Relaxed point defects in Ti5Si4 (P41212)

Each is one defect in a periodic cell, named by the atoms that it adds and removes. Nearby atoms may have rearranged, and its site needn't be the most stable one. Unless it was free, the lattice is the bulk crystal's, which may come from another functional.

One interstitial H atom (HSi32Ti40), relaxed in r2SCAN with the lattice free:
73
Lattice="-6.686 -6.686 -0.0054 -6.6836 6.6836 0 6.6798 -0.0038 -12.1613" pbc="T T T"
Ti -3.357 -1.027 -11.779
Ti 3.332 -1.027 -11.767
Si 1.336 -3.049 -11.38
Si 1.335 3.649 -11.396
Si -1.373 -5.728 -11.232
Si -1.367 0.946 -11.243
Ti 0.032 -0.998 -10.663
Ti 0.026 5.688 -10.682
Ti -3.361 2.336 -10.607
Ti 3.317 2.345 -10.608
Si -1.966 -2.393 -10.069
Si -1.968 4.293 -10.06
Si -4.675 0.3 -9.903
Si 2.014 0.302 -9.889
Ti 0.018 -4.379 -9.511
Ti 0.013 2.307 -9.521
Ti -4.487 -2.202 -9.135
Ti 2.199 -2.2 -9.119
Ti -2.308 -0.021 -8.743
Ti 4.375 -0.014 -8.727
Si -0.303 4.668 -8.359
Si -0.304 -2.012 -8.35
Si -4.294 1.962 -8.184
Si 2.39 1.967 -8.188
Ti -2.34 -3.326 -7.646
Ti -5.689 -0.036 -7.59
Ti 0.995 -0.027 -7.566
Ti -2.346 3.365 -7.64
Si -7.633 1.364 -7.011
Si -0.959 1.369 -7.022
Si -3.638 -1.34 -6.873
Si -3.65 5.348 -6.852
Ti -5.66 -3.336 -6.486
Ti -5.66 3.354 -6.475
Ti -7.832 -1.149 -6.087
Ti -1.149 -1.147 -6.08
Ti -3.338 -5.642 -5.714
Ti -3.333 1.016 -5.69
Si -1.337 -3.653 -5.311
Si -1.331 3.04 -5.311
Si -5.308 -0.974 -5.22
Si 1.371 -0.951 -5.147
Ti -6.719 0.959 -4.559
Ti -0.031 0.994 -4.599
Ti -3.322 -2.339 -4.525
Ti -3.323 4.332 -4.524
Si -4.724 -4.288 -3.992
Si -4.727 2.384 -3.982
Si -8.755 -0.291 -3.839
Si -2.019 -0.3 -3.806
Ti -6.687 -2.263 -3.436
Ti -6.709 4.387 -3.438
H -6.345 -0.339 -3.046
Ti -8.883 2.2 -3.046
Ti -2.201 2.204 -3.043
Ti -11.071 0.025 -2.654
Ti -4.42 0.004 -2.656
Si -6.384 -4.664 -2.286
Si -6.393 2.072 -2.253
Si -9.068 -1.956 -2.11
Si -2.395 -1.959 -2.1
Ti -4.345 -3.361 -1.567
Ti -4.33 3.325 -1.563
Ti -7.642 0.036 -1.533
Ti -0.991 0.034 -1.487
Si -5.709 -1.376 -0.872
Si -5.73 5.315 -0.94
Si -9.714 1.337 -0.781
Si -3.037 1.333 -0.775
Ti -7.699 -3.35 -0.401
Ti -7.725 3.339 -0.378
Ti -5.537 -5.534 -0.012
Ti -5.535 1.149 -0.005
